Relaxed point defects in YVO4 (I41/a)

Each is one defect in a periodic cell, named by the atoms that it adds and removes. Nearby atoms may have rearranged, and its site needn't be the most stable one. Unless it was free, the lattice is the bulk crystal's, which may come from another functional.

Cu in place of one Y atom (CuO112V28Y27, charge -2), relaxed in r2SCAN:
168
Lattice="0 -5.0279 -11.2035 -2.514 12.5698 -5.6017 12.5698 -2.514 5.6017" pbc="T T T"
O -0.74 4.989 -14.508
O 1.765 5.011 -13.519
O -1.788 7.566 -13.541
Y -0.008 -1.31 -12.56
V 2.504 1.259 -12.602
Y -0.018 3.783 -12.611
Y 5.033 3.785 -12.603
V 2.501 6.294 -12.614
O 3.789 0.52 -11.703
O 1.236 2.014 -11.698
O 3.763 5.545 -11.7
O -1.232 5.568 -11.714
O 1.229 7.033 -11.705
O 3.812 -1.995 -10.702
O 1.222 -0.51 -10.726
O -1.241 3.046 -10.707
O 3.783 3.034 -10.714
O 8.845 3.023 -10.725
O 1.222 4.516 -10.714
O 6.235 4.507 -10.7
O -1.233 8.079 -10.705
Cu 0.611 -3.891 -9.787
Y 5.016 -3.771 -9.804
V 2.509 -1.25 -9.813
Y 0 1.238 -9.805
Y 5.025 1.26 -9.803
Y 10.049 1.277 -9.807
V 2.506 3.778 -9.815
V 7.543 3.758 -9.817
Y -0.01 6.291 -9.82
Y 5.049 6.288 -9.811
O 3.277 -4.998 -8.884
O 1.796 -2.491 -8.876
O 6.807 -2.535 -8.9
O 3.248 0.04 -8.901
O 8.281 0.006 -8.898
O 1.772 2.509 -8.899
O 6.8 2.457 -8.917
O 3.238 5.052 -8.906
O 1.764 7.52 -8.899
O -1.786 10.086 -8.886
O 8.209 4.919 -8.809
O 5.779 -5.006 -7.907
O 4.301 -2.536 -7.895
O 9.323 -2.538 -7.911
O 5.765 0.017 -7.911
O 10.793 0.023 -7.926
O 0.73 0.063 -7.896
O -0.742 2.517 -7.913
O 4.286 2.502 -7.908
O 9.327 2.457 -7.903
O 0.729 5.055 -7.909
O 5.721 5.067 -7.884
O -0.741 7.519 -7.914
O 4.272 7.528 -7.915
O 0.74 10.074 -7.918
Y 7.594 6.287 -7.058
Y 2.482 -3.76 -7.025
Y 7.553 -3.77 -6.991
V 5.029 -1.255 -6.997
V 10.059 -1.252 -7.013
V 0.001 -1.23 -6.978
Y 2.513 1.251 -7.013
Y 7.543 1.271 -7.019
V 0 3.778 -6.998
V 5.019 3.776 -6.992
V 10.053 3.785 -7.038
Y 2.515 6.283 -7.008
V 0.001 8.798 -7.011
V 5.034 8.793 -7.012
O 11.262 -7.032 -6.142
O 8.728 -5.56 -6.12
O 1.297 -1.981 -6.088
O 6.31 -1.987 -6.091
O 11.352 -1.957 -6.123
O 3.755 -0.514 -6.091
O 8.785 -0.513 -6.1
O 1.28 3.037 -6.099
O 6.308 3.042 -6.097
O 3.734 4.504 -6.083
O 8.791 4.514 -6.093
O 1.282 8.06 -6.106
O 6.306 8.059 -6.104
O -1.273 9.528 -6.109
O 3.765 9.534 -6.097
O 11.222 -4.435 -5.191
O 6.289 -4.509 -5.11
O 3.752 -3.033 -5.109
O 8.75 -3.036 -5.093
O 1.284 0.53 -5.1
O 6.307 0.525 -5.111
O 3.754 1.997 -5.11
O 8.768 1.994 -5.105
O 1.275 5.547 -5.108
O 6.313 5.557 -5.117
O -1.276 7.021 -5.106
O 3.748 7.019 -5.117
O 8.781 7.028 -5.107
O 1.309 10.566 -5.109
O -1.206 12.023 -5.134
V 5.023 -3.77 -4.198
V 10.052 -3.777 -4.192
Y 2.507 -1.255 -4.2
Y 7.552 -1.263 -4.207
V -0.003 1.258 -4.201
V 5.031 1.26 -4.204
V 10.051 1.266 -4.204
Y 2.511 3.767 -4.189
Y 7.549 3.784 -4.214
V -0.002 6.28 -4.196
V 5.031 6.283 -4.213
V 10.055 6.298 -4.198
Y 2.513 8.796 -4.205
Y 7.539 8.806 -4.205
V 0.023 11.303 -4.194
O 9.309 -5.079 -3.289
O 5.768 -2.491 -3.296
O 10.795 -2.463 -3.307
O 4.296 -0.019 -3.301
O 9.317 -0.009 -3.293
O 0.74 2.524 -3.283
O 5.773 2.537 -3.299
O 10.786 2.551 -3.302
O -0.73 4.999 -3.291
O 4.296 5.007 -3.303
O 9.319 5.015 -3.295
O 0.739 7.559 -3.296
O 5.757 7.562 -3.305
O 4.275 10.034 -3.302
O 11.824 -4.964 -2.264
O 8.285 -2.491 -2.308
O 1.781 -0.03 -2.307
O 6.808 -0.02 -2.308
O 8.281 2.542 -2.313
O 3.257 2.552 -2.31
O 1.771 5.012 -2.306
O 6.806 5.013 -2.312
O 3.249 7.561 -2.307
O 8.278 7.564 -2.312
O 6.775 10.028 -2.345
Y 5.029 -1.258 -1.398
Y 10.07 -1.267 -1.408
V 2.526 1.253 -1.402
V 7.551 1.258 -1.407
Y 5.02 3.768 -1.398
Y 10.055 3.778 -1.4
V 7.545 6.291 -1.404
Y 10.045 8.847 -1.36
O 11.289 -2.999 -0.455
O 3.833 0.522 -0.508
O 8.832 0.525 -0.505
O 1.276 1.961 -0.469
O 6.281 1.998 -0.497
O 11.293 2.005 -0.492
O 8.819 5.54 -0.5
O 6.26 7.024 -0.507
O 8.818 -1.985 0.485
O 6.277 -0.517 0.49
O 11.305 -0.5 0.488
O 8.824 3.031 0.491
O 6.268 4.511 0.489
V 7.544 -1.259 1.403
Y 10.062 1.255 1.407
V 7.543 3.767 1.394
O 11.831 -2.529 2.306
O 8.276 0.029 2.297
O 10.791 0.023 3.271
V 10.034 -1.258 4.18

Rh in place of one V atom (O40RhV9Y10, charge -2), loosely relaxed in r2SCAN:
60
Lattice="7.5419 2.514 -5.6017 -2.514 7.5419 -5.6017 7.5419 2.514 5.6017" pbc="T T T"
O 4.333 7.402 -7.91
O 5.692 10.076 -7.903
Y 7.618 6.345 -7.073
V 5.002 8.753 -7.027
O 1.156 7.996 -6.17
O 3.654 9.395 -6.184
O 6.285 8.047 -6.101
O 8.719 9.586 -6.043
O 6.363 5.521 -5.18
O -1.334 7.056 -5.181
O 1.291 5.611 -5.09
O 3.748 6.963 -5.088
O 8.838 7.113 -5.128
O 11.281 10.488 -5.131
V -0.044 6.34 -4.253
Y 2.554 3.846 -4.201
Y 7.54 3.773 -4.232
V 5.078 6.234 -4.245
V 10.063 6.297 -4.214
Y 2.473 8.725 -4.2
Y 7.411 8.915 -4.233
V 10.052 11.302 -4.219
O 4.195 9.536 -3.381
O 5.799 2.49 -3.312
O 4.405 4.971 -3.299
O -0.792 5.136 -3.285
O 9.28 5.056 -3.312
O 5.824 7.443 -3.28
O 10.869 7.513 -3.26
O 0.62 7.602 -3.3
O 9.252 10.086 -3.262
O 6.522 10.318 -2.438
O 11.775 4.935 -2.251
O 6.876 5.009 -2.304
O 1.834 5.103 -2.257
O 3.199 7.464 -2.261
O 8.247 7.681 -2.313
O 3.306 2.606 -2.25
Y 4.955 8.742 -1.469
V 2.486 1.345 -1.439
V 12.595 6.2 -1.443
V 7.57 6.333 -1.431
Y 10.059 8.8 -1.44
Y 5.164 3.783 -1.289
Y 9.923 3.756 -1.29
V 2.516 6.286 -1.244
O 8.916 5.687 -0.587
O 11.414 7.089 -0.567
O 1.249 2.079 -0.482
O 13.827 5.465 -0.482
O 6.296 7.043 -0.498
O 3.859 5.501 -0.445
O 3.763 2.975 0.503
O 8.853 3.079 0.535
O 6.227 4.462 0.541
O 11.317 4.567 0.508
Y 5.162 6.175 1.368
Rh 7.543 3.771 1.888
O 8.369 5.554 2.213
O 6.054 4.768 3.166

Rh in place of one V atom (O40RhV9Y10, charge +2), loosely relaxed in r2SCAN:
60
Lattice="7.5419 2.514 -5.6017 -2.514 7.5419 -5.6017 7.5419 2.514 5.6017" pbc="T T T"
O 4.261 7.667 -7.854
O 5.842 10.085 -7.913
Y 7.554 6.253 -7.004
V 5.106 8.861 -6.96
O 1.368 8.125 -6.13
O 6.373 8.085 -6.106
O 8.817 9.505 -6.116
O 1.24 5.504 -5.171
O 3.802 7.083 -5.168
O 6.3 5.582 -5.089
O 8.802 6.944 -5.104
O -1.257 7.008 -5.089
O 6.499 10.475 -5.089
O 11.323 10.672 -5.106
Y 2.491 3.784 -4.235
Y 7.547 3.78 -4.191
V 0.011 6.254 -4.2
V 5.031 6.333 -4.2
V 10.095 6.266 -4.192
Y 7.669 8.684 -4.153
Y 2.548 8.801 -4.234
V 10.032 11.349 -4.191
O 5.726 2.578 -3.278
O -0.738 4.966 -3.305
O 9.37 4.984 -3.278
O 4.241 5.066 -3.32
O 0.799 7.52 -3.319
O 5.777 7.624 -3.305
O 10.762 7.589 -3.301
O 9.361 10.026 -3.3
O 3.171 2.517 -2.375
O 11.929 5.038 -2.374
O 1.768 4.971 -2.337
O 6.74 5.017 -2.313
O 8.32 7.435 -2.251
O 3.275 7.61 -2.335
O 13.248 7.654 -2.282
O 6.877 9.961 -2.282
Y 4.911 3.801 -1.473
Y 10.188 3.756 -1.474
V 2.519 6.292 -1.476
V 2.528 1.225 -1.41
V 7.474 6.241 -1.359
V 12.568 6.334 -1.411
Y 5.031 8.844 -1.4
Y 10.065 8.806 -1.377
O 1.253 1.947 -0.499
O 3.762 5.593 -0.514
O 13.847 5.613 -0.503
O 6.207 7.013 -0.501
O 11.215 6.971 -0.526
O 6.523 2.301 -0.332
O 8.573 5.257 -0.337
O 3.848 3.064 0.475
O 11.249 4.492 0.478
O 6.083 4.625 0.515
Rh 7.548 3.777 1.04
Y 4.912 6.419 1.451
O 6.865 2.594 2.258
O 8.226 4.968 2.255

Rh in place of one V atom (O40RhV9Y10, charge +4), loosely relaxed in r2SCAN:
60
Lattice="7.5419 2.514 -5.6017 -2.514 7.5419 -5.6017 7.5419 2.514 5.6017" pbc="T T T"
O 4.256 7.673 -7.859
O 5.832 10.093 -7.89
Y 7.521 6.312 -6.954
V 5.09 8.864 -6.97
O 1.338 8.115 -6.158
O 8.821 9.466 -6.156
O 6.351 8.127 -6.074
O 1.24 5.458 -5.2
O 3.782 7.103 -5.202
O 6.28 5.599 -5.092
O 8.787 6.913 -5.112
O -1.27 6.957 -5.076
O 11.311 10.667 -5.109
O 6.565 10.471 -4.982
Y 2.586 3.834 -4.282
Y 2.423 8.719 -4.28
Y 7.544 3.769 -4.194
V 0.002 6.184 -4.215
V 10.093 6.245 -4.211
V 5.016 6.372 -4.216
Y 7.705 8.651 -4.151
V 10.023 11.349 -4.2
O 5.701 2.58 -3.281
O -0.736 4.907 -3.306
O 9.398 4.957 -3.286
O 4.226 5.098 -3.334
O 0.784 7.458 -3.328
O 10.738 7.573 -3.32
O 5.751 7.655 -3.314
O 9.357 10.033 -3.305
O 3.112 2.505 -2.437
O 1.757 4.918 -2.377
O 12.005 5.029 -2.439
O 3.261 7.627 -2.38
O 6.721 4.999 -2.318
O 8.309 7.41 -2.264
O 13.207 7.687 -2.273
O 6.891 9.885 -2.268
Y 10.235 3.735 -1.499
Y 4.851 3.807 -1.501
V 2.506 6.276 -1.542
V 2.506 1.217 -1.445
V 7.47 6.216 -1.385
V 12.577 6.314 -1.429
Y 10.054 8.788 -1.405
Y 5.041 8.753 -1.346
O 3.737 5.602 -0.554
O 11.214 6.949 -0.557
O 1.256 1.93 -0.5
O 13.849 5.602 -0.502
O 6.214 6.954 -0.476
O 8.569 5.195 -0.369
O 6.518 2.333 -0.315
O 3.842 3.051 0.435
O 11.252 4.491 0.438
O 6.028 4.632 0.615
Rh 7.545 3.768 0.816
Y 4.863 6.423 1.454
O 7.186 3.208 2.622
O 7.98 4.401 2.63

Rh in place of one V atom (O40RhV9Y10, charge -4), loosely relaxed in r2SCAN:
60
Lattice="7.5419 2.514 -5.6017 -2.514 7.5419 -5.6017 7.5419 2.514 5.6017" pbc="T T T"
O 4.324 7.376 -7.901
O 5.723 10.102 -7.905
Y 7.603 6.341 -7.062
V 5.017 8.752 -7.048
O 1.214 7.986 -6.174
O 3.667 9.405 -6.192
O 6.295 8.045 -6.1
O 8.735 9.618 -6.041
O 6.336 5.504 -5.186
O -1.309 7.078 -5.185
O 1.294 5.596 -5.073
O 3.744 6.975 -5.07
O 8.809 7.139 -5.124
O 11.315 10.46 -5.126
Y 2.55 3.831 -4.205
Y 7.537 3.774 -4.231
V 5.069 6.233 -4.232
V -0.036 6.342 -4.241
V 10.054 6.297 -4.233
Y 2.477 8.74 -4.204
Y 7.414 8.923 -4.225
V 10.06 11.3 -4.239
O 4.219 9.522 -3.388
O 5.825 2.484 -3.318
O 4.375 4.96 -3.295
O 9.255 5.06 -3.317
O -0.823 5.151 -3.267
O 5.85 7.432 -3.264
O 10.872 7.519 -3.287
O 0.651 7.612 -3.294
O 9.249 10.075 -3.29
O 6.514 10.312 -2.412
O 3.309 2.6 -2.276
O 11.772 4.939 -2.277
O 6.841 4.99 -2.308
O 1.809 5.111 -2.255
O 3.224 7.457 -2.26
O 8.257 7.702 -2.303
Y 4.968 8.747 -1.458
V 2.492 1.345 -1.405
V 12.587 6.202 -1.413
V 7.556 6.333 -1.447
Y 10.059 8.8 -1.439
Y 5.151 3.758 -1.308
Y 9.939 3.776 -1.306
V 2.518 6.286 -1.241
O 8.904 5.672 -0.596
O 11.356 7.096 -0.571
O 1.222 2.101 -0.472
O 13.853 5.446 -0.473
O 6.288 7.05 -0.491
O 3.849 5.47 -0.446
O 3.75 2.944 0.483
O 8.883 3.09 0.543
O 6.202 4.453 0.542
O 11.329 4.6 0.49
Y 5.161 6.167 1.375
Rh 7.542 3.774 1.896
O 8.343 5.573 2.205
O 6.061 4.77 3.186

Rh in place of one V atom (O40RhV9Y10, charge -3, atomic moments summing to 1 μB), loosely relaxed in r2SCAN:
60
Lattice="7.5419 2.514 -5.6017 -2.514 7.5419 -5.6017 7.5419 2.514 5.6017" pbc="T T T"
O 4.335 7.409 -7.904
O 5.706 10.08 -7.908
Y 7.622 6.318 -7.071
V 5.013 8.76 -7.028
O 1.208 7.984 -6.172
O 3.673 9.409 -6.181
O 6.289 8.046 -6.1
O 8.722 9.595 -6.04
O 6.347 5.525 -5.183
O -1.32 7.051 -5.18
O 1.291 5.588 -5.08
O 3.745 6.985 -5.078
O 8.828 7.13 -5.118
O 11.292 10.47 -5.121
Y 7.539 3.774 -4.265
V -0.037 6.331 -4.252
Y 2.58 3.833 -4.194
V 5.07 6.242 -4.247
V 10.057 6.293 -4.218
Y 2.448 8.739 -4.194
Y 7.407 8.936 -4.22
V 10.058 11.306 -4.222
O 4.184 9.538 -3.389
O 5.825 2.489 -3.318
O 4.401 4.983 -3.294
O -0.795 5.13 -3.285
O 9.259 5.056 -3.318
O 5.826 7.446 -3.281
O 10.861 7.518 -3.272
O 0.625 7.59 -3.294
O 9.257 10.081 -3.273
O 6.505 10.295 -2.428
O 3.344 2.622 -2.265
O 11.742 4.92 -2.263
O 6.864 5.006 -2.309
O 1.827 5.109 -2.253
O 3.204 7.46 -2.256
O 8.245 7.674 -2.305
Y 4.951 8.768 -1.469
V 2.495 1.348 -1.431
V 12.586 6.199 -1.436
V 7.56 6.326 -1.43
Y 10.058 8.801 -1.424
Y 5.144 3.772 -1.302
Y 9.943 3.768 -1.301
V 2.515 6.286 -1.24
O 8.899 5.674 -0.584
O 11.364 7.101 -0.57
O 1.226 2.093 -0.477
O 13.85 5.45 -0.479
O 6.29 7.043 -0.497
O 3.854 5.493 -0.444
O 3.756 2.974 0.497
O 8.862 3.081 0.527
O 6.222 4.464 0.529
O 11.325 4.571 0.501
Y 5.163 6.155 1.378
Rh 7.542 3.771 1.893
O 8.381 5.55 2.207
O 6.069 4.787 3.174

Rh in place of one V atom (O40RhV9Y10, charge -1, atomic moments summing to 1 μB), loosely relaxed in r2SCAN:
60
Lattice="7.5419 2.514 -5.6017 -2.514 7.5419 -5.6017 7.5419 2.514 5.6017" pbc="T T T"
O 4.336 7.41 -7.905
O 5.697 10.072 -7.906
Y 7.598 6.354 -7.036
V 5 8.761 -7.02
O 1.149 8.003 -6.166
O 3.659 9.41 -6.166
O 6.284 8.064 -6.09
O 8.723 9.582 -6.053
O 6.358 5.537 -5.174
O -1.329 7.038 -5.171
O 1.295 5.598 -5.086
O 3.739 6.975 -5.084
O 8.832 7.106 -5.125
O 11.285 10.494 -5.127
Y 2.57 3.845 -4.204
Y 7.54 3.774 -4.229
V -0.039 6.32 -4.245
V 5.071 6.251 -4.242
V 10.068 6.297 -4.215
Y 2.457 8.728 -4.202
Y 7.448 8.89 -4.221
V 10.047 11.302 -4.217
O 5.792 2.491 -3.312
O 4.397 4.977 -3.307
O -0.772 5.097 -3.285
O 9.29 5.053 -3.313
O 5.801 7.479 -3.284
O 10.858 7.519 -3.26
O 0.629 7.596 -3.307
O 4.179 9.654 -3.334
O 9.259 10.081 -3.261
O 6.534 10.306 -2.461
O 3.308 2.604 -2.251
O 11.776 4.938 -2.253
O 6.872 5.014 -2.307
O 1.828 5.086 -2.265
O 3.204 7.484 -2.267
O 8.241 7.673 -2.306
V 2.482 1.342 -1.446
V 12.6 6.203 -1.449
V 7.571 6.325 -1.421
Y 4.976 8.732 -1.434
Y 10.059 8.799 -1.434
Y 5.148 3.777 -1.322
Y 9.941 3.764 -1.322
V 2.515 6.286 -1.267
O 8.912 5.674 -0.569
O 11.422 7.082 -0.563
O 1.25 2.07 -0.485
O 3.852 5.505 -0.455
O 13.829 5.472 -0.486
O 6.292 7.025 -0.487
O 3.78 2.987 0.506
O 8.814 3.069 0.517
O 6.273 4.477 0.519
O 11.304 4.557 0.509
Y 5.122 6.199 1.38
Rh 7.544 3.772 1.805
O 8.389 5.437 2.265
O 6.04 4.777 3.14

Rh in place of one V atom (O40RhV9Y10, charge +1, atomic moments summing to 0.9 μB), loosely relaxed in r2SCAN:
60
Lattice="7.5419 2.514 -5.6017 -2.514 7.5419 -5.6017 7.5419 2.514 5.6017" pbc="T T T"
O 4.258 7.657 -7.86
O 5.837 10.079 -7.913
Y 7.555 6.229 -7.024
V 5.106 8.848 -6.961
O 1.371 8.118 -6.126
O 6.376 8.054 -6.131
O 8.824 9.508 -6.122
O 1.246 5.508 -5.163
O 3.796 7.079 -5.161
O 6.296 5.565 -5.092
O 8.788 6.945 -5.104
O -1.253 7.023 -5.09
O 6.522 10.476 -5.112
O 11.338 10.671 -5.106
Y 2.481 3.759 -4.222
Y 7.547 3.781 -4.188
V 0.013 6.266 -4.201
V 5.03 6.32 -4.2
V 10.076 6.263 -4.186
Y 7.643 8.704 -4.174
Y 2.556 8.826 -4.221
V 10.051 11.352 -4.186
O 5.746 2.579 -3.268
O -0.742 4.983 -3.312
O 9.349 4.982 -3.267
O 4.24 5.06 -3.31
O 0.801 7.527 -3.309
O 5.781 7.606 -3.313
O 10.766 7.591 -3.313
O 9.358 10.024 -3.313
O 3.203 2.521 -2.356
O 11.897 5.035 -2.357
O 1.763 4.971 -2.338
O 6.745 5.021 -2.312
O 8.324 7.444 -2.257
O 3.28 7.611 -2.337
O 13.234 7.658 -2.275
O 6.891 9.956 -2.275
V 2.519 6.292 -1.484
V 2.535 1.23 -1.409
Y 4.935 3.801 -1.447
Y 10.165 3.757 -1.448
V 7.474 6.254 -1.359
V 12.56 6.329 -1.41
Y 10.064 8.806 -1.384
Y 5.031 8.868 -1.422
O 1.254 1.943 -0.499
O 3.757 5.591 -0.521
O 13.843 5.615 -0.503
O 6.205 7.046 -0.526
O 11.211 6.979 -0.523
O 6.515 2.269 -0.333
O 8.582 5.289 -0.338
O 3.804 3.045 0.476
O 11.293 4.512 0.479
O 6.06 4.625 0.494
Rh 7.548 3.777 1.05
Y 4.939 6.399 1.429
O 6.837 2.595 2.283
O 8.254 4.966 2.281

Rh in place of one V atom (O40RhV9Y10, charge +3, atomic moments summing to 0.9 μB), loosely relaxed in r2SCAN:
60
Lattice="7.5419 2.514 -5.6017 -2.514 7.5419 -5.6017 7.5419 2.514 5.6017" pbc="T T T"
O 4.349 7.455 -7.893
O 5.728 10.087 -7.886
V 4.996 8.802 -7.001
Y 7.571 6.422 -6.931
O 1.143 8.035 -6.17
O 3.688 9.499 -6.12
O 8.733 9.564 -6.068
O 6.275 8.155 -6.024
O 1.287 5.577 -5.134
O 6.343 5.602 -5.134
O -1.316 6.972 -5.127
O 3.729 6.987 -5.124
O 8.845 7.094 -5.105
O 11.269 10.506 -5.106
Y 2.638 3.902 -4.269
Y 2.389 8.672 -4.268
Y 7.542 3.773 -4.21
V -0.023 6.25 -4.231
V 5.049 6.32 -4.232
V 10.108 6.299 -4.22
Y 7.565 8.801 -4.175
V 10.008 11.302 -4.219
O 5.736 2.504 -3.319
O -0.717 4.956 -3.282
O 4.379 5.025 -3.323
O 9.354 5.039 -3.324
O 0.652 7.544 -3.323
O 5.743 7.613 -3.282
O 10.856 7.522 -3.244
O 9.254 10.081 -3.244
O 6.486 10.306 -2.479
O 3.207 2.602 -2.32
O 11.884 4.941 -2.322
O 6.849 5.002 -2.288
O 1.818 5.053 -2.301
O 3.212 7.519 -2.298
O 8.225 7.628 -2.293
V 2.452 1.334 -1.446
Y 5.03 3.762 -1.435
Y 10.064 3.78 -1.437
V 12.632 6.212 -1.445
V 7.574 6.286 -1.398
Y 10.057 8.801 -1.444
V 2.513 6.285 -1.323
Y 5.001 8.662 -1.329
O 11.426 7.054 -0.568
O 1.239 2.069 -0.484
O 3.837 5.521 -0.471
O 13.848 5.476 -0.487
O 8.881 5.58 -0.517
O 6.29 6.93 -0.425
O 3.857 3.03 0.487
O 11.236 4.52 0.489
O 8.722 3.123 0.559
O 6.373 4.436 0.56
Y 5.002 6.285 1.425
Rh 7.547 3.774 1.755
O 6.726 2.279 2.267
O 8.365 5.268 2.281
O 6.087 4.775 3.121

Rh in place of one V atom (O112RhV27Y28), loosely relaxed in r2SCAN:
168
Lattice="0 -5.0279 -11.2035 -2.514 12.5698 -5.6017 12.5698 -2.514 5.6017" pbc="T T T"
O -0.725 5.003 -14.503
O 1.788 5 -13.517
O -1.746 7.552 -13.521
Y -0.001 -1.257 -12.6
Y 0.019 3.749 -12.61
V 2.535 6.277 -12.621
O 3.795 0.521 -11.694
O 1.242 1.967 -11.692
O -1.214 5.502 -11.721
O 3.808 5.547 -11.705
O 1.267 6.998 -11.698
O -1.122 7.9 -10.774
O 3.781 -1.989 -10.698
O 1.227 -0.54 -10.678
O -1.22 3.018 -10.707
O 3.805 3.029 -10.703
O 8.834 3.057 -10.693
O 1.257 4.469 -10.715
O 6.271 4.515 -10.717
Y 0.005 -3.767 -9.788
V 2.51 -1.266 -9.773
Y 0.005 1.241 -9.792
Y 5.041 1.257 -9.807
V 2.525 3.746 -9.791
V 7.545 3.785 -9.8
Y 0.038 6.223 -9.789
Y 5.019 6.289 -9.812
O 3.274 -5.011 -8.896
O 6.821 -2.525 -8.901
O 3.252 0.021 -8.889
O 8.275 0.04 -8.896
O 1.785 2.462 -8.889
O 6.808 2.504 -8.898
O 3.244 5.043 -8.902
O 8.271 5.07 -8.894
O 1.794 7.514 -8.906
O 1.781 -2.542 -8.845
O -1.682 10.095 -8.825
O 5.78 -5.004 -7.917
O 4.314 -2.533 -7.92
O 9.326 -2.516 -7.913
O 5.761 0.028 -7.899
O 10.794 0.025 -7.911
O -0.717 2.462 -7.894
O 4.299 2.49 -7.902
O 9.321 2.522 -7.91
O 0.756 5.015 -7.905
O 5.743 5.048 -7.926
O -0.679 7.504 -7.901
O 4.285 7.522 -7.914
O 0.753 10.088 -7.906
O 0.764 -0.078 -7.835
V 10.056 -6.266 -6.993
Y 2.561 -3.8 -7.01
Y 7.548 -3.758 -7.008
V 5.027 -1.254 -7.003
V 10.06 -1.247 -6.997
Y 2.519 1.263 -6.99
Y 7.549 1.279 -6.999
V -0.002 3.757 -6.99
V 5.028 3.773 -6.997
V 10.087 3.773 -6.998
Y 2.513 6.286 -6.998
Y 7.487 6.285 -7.013
V 0.009 8.806 -7.001
V 5.013 8.814 -7.02
V -0.053 -1.288 -6.929
O 11.337 -7.006 -6.094
O 8.78 -5.528 -6.087
O 6.302 -1.981 -6.093
O 11.337 -1.991 -6.095
O 3.708 -0.547 -6.118
O 8.782 -0.504 -6.093
O 1.268 3.02 -6.071
O 6.325 3.06 -6.105
O 3.734 4.496 -6.1
O 8.831 4.57 -6.099
O 1.29 8.074 -6.094
O 6.273 8.085 -6.098
O -1.266 9.534 -6.085
O 3.744 9.544 -6.103
O 1.08 -2.187 -5.874
O 6.311 -4.495 -5.115
O 11.331 -4.504 -5.095
O 3.748 -3.037 -5.11
O 8.784 -3.015 -5.114
O 1.263 0.485 -5.124
O 6.307 0.536 -5.117
O 3.756 1.988 -5.102
O 8.799 2.028 -5.123
O 1.272 5.547 -5.116
O 6.24 5.538 -5.132
O -1.278 7.021 -5.113
O 3.729 7.019 -5.104
O 8.559 7.031 -5.108
O 1.281 10.586 -5.111
O -1.269 12.058 -5.101
Rh 10.167 6.443 -4.435
V 5.031 -3.769 -4.203
V 10.052 -3.758 -4.201
Y 2.561 -1.223 -4.184
Y 7.543 -1.241 -4.203
V -0.001 1.252 -4.208
V 5.051 1.285 -4.193
V 10.067 1.265 -4.222
Y 2.509 3.772 -4.196
Y 7.613 3.865 -4.202
V -0.001 6.285 -4.209
V 5.003 6.285 -4.195
Y 2.516 8.804 -4.206
Y 7.487 8.831 -4.184
V 0.007 11.314 -4.199
O 9.306 -5.029 -3.294
O 5.765 -2.486 -3.301
O 10.799 -2.489 -3.29
O 4.317 0.002 -3.284
O 9.321 0 -3.309
O 0.74 2.515 -3.288
O 10.81 2.52 -3.299
O 5.787 2.565 -3.305
O -0.732 5.005 -3.302
O 4.269 5.011 -3.283
O 9.339 5.088 -3.318
O 0.741 7.557 -3.299
O 5.756 7.564 -3.297
O 4.296 10.043 -3.298
O 11.81 -5.046 -2.28
O 8.274 -2.475 -2.318
O 1.788 -0.013 -2.301
O 6.82 0.006 -2.317
O 3.258 2.539 -2.302
O 8.295 2.576 -2.322
O 1.773 4.994 -2.299
O 6.8 5.024 -2.32
O 3.246 7.565 -2.303
O 8.273 7.635 -2.288
O 6.794 10.066 -2.303
Y 10.058 3.857 -1.461
Y 5.041 -1.242 -1.399
Y 10.033 -1.223 -1.415
V 2.52 1.267 -1.393
V 7.555 1.293 -1.422
Y 5.039 3.789 -1.407
V 2.519 6.276 -1.404
V 7.557 6.31 -1.435
Y 5.034 8.792 -1.398
Y 10.054 8.806 -1.38
O 11.239 -3.01 -0.507
O 3.799 0.532 -0.49
O 8.822 0.557 -0.505
O 1.24 1.996 -0.482
O 6.272 2.009 -0.509
O 11.289 2.002 -0.514
O 8.812 5.587 -0.495
O 6.278 7.021 -0.504
O 8.808 -1.959 0.483
O 6.263 -0.51 0.492
O 11.288 -0.518 0.499
O 8.826 3.068 0.479
O 6.259 4.507 0.499
V 7.539 -1.237 1.406
Y 5.046 1.267 1.393
Y 10.055 1.281 1.391
V 7.551 3.785 1.396
Y 10.057 6.29 1.399
O 11.836 -2.538 2.298
O 8.282 0.043 2.303
O 10.79 0.034 3.298

Co in place of one V atom (CoO40V9Y10, charge -4, atomic moments summing to 2 μB), loosely relaxed in r2SCAN:
60
Lattice="7.5419 2.514 -5.6017 -2.514 7.5419 -5.6017 7.5419 2.514 5.6017" pbc="T T T"
O 4.268 7.532 -7.899
O 5.771 10.061 -7.933
Y 7.587 6.215 -7.071
V 5.042 8.794 -6.986
O 1.28 8.042 -6.119
O 6.323 7.98 -6.149
O 3.747 9.531 -6.1
O 8.805 9.552 -6.095
O 6.447 10.485 -5.169
O 1.279 5.541 -5.109
O 6.31 5.514 -5.117
O 3.749 7.031 -5.108
O 8.767 7.029 -5.115
O -1.281 7.059 -5.11
O 11.345 10.571 -5.116
Y 2.467 3.717 -4.157
Y 7.542 3.776 -4.203
V 0 6.308 -4.214
V 5.031 6.264 -4.215
V 10.031 6.28 -4.187
Y 2.559 8.857 -4.158
Y 7.494 8.851 -4.244
V 10.085 11.32 -4.186
O 5.81 2.556 -3.291
O -0.762 5.034 -3.324
O 4.28 5.008 -3.287
O 9.277 4.991 -3.291
O 5.79 7.539 -3.326
O 0.746 7.567 -3.286
O 10.806 7.575 -3.306
O 9.306 10.029 -3.305
O 3.344 2.561 -2.259
O 1.758 5.029 -2.317
O 6.8 5.024 -2.334
O 11.746 4.984 -2.258
O 3.27 7.542 -2.316
O 8.305 7.554 -2.295
O 13.305 7.584 -2.296
O 6.81 10.012 -2.292
Y 4.989 8.868 -1.471
V 2.521 1.274 -1.426
V 2.514 6.286 -1.407
V 7.526 6.291 -1.382
V 12.562 6.273 -1.424
Y 10.056 8.798 -1.412
Y 9.996 3.738 -1.33
Y 5.093 3.806 -1.332
O 1.25 1.992 -0.469
O 3.766 5.532 -0.496
O 8.829 5.553 -0.501
O 13.833 5.551 -0.472
O 11.291 7.044 -0.513
O 6.244 7.108 -0.546
O 6.131 4.604 0.43
O 3.766 3.008 0.519
O 11.323 4.538 0.522
Co 7.544 3.771 1.397
Y 5.078 6.236 1.353
O 6.705 2.366 2.371
O 8.383 5.173 2.374
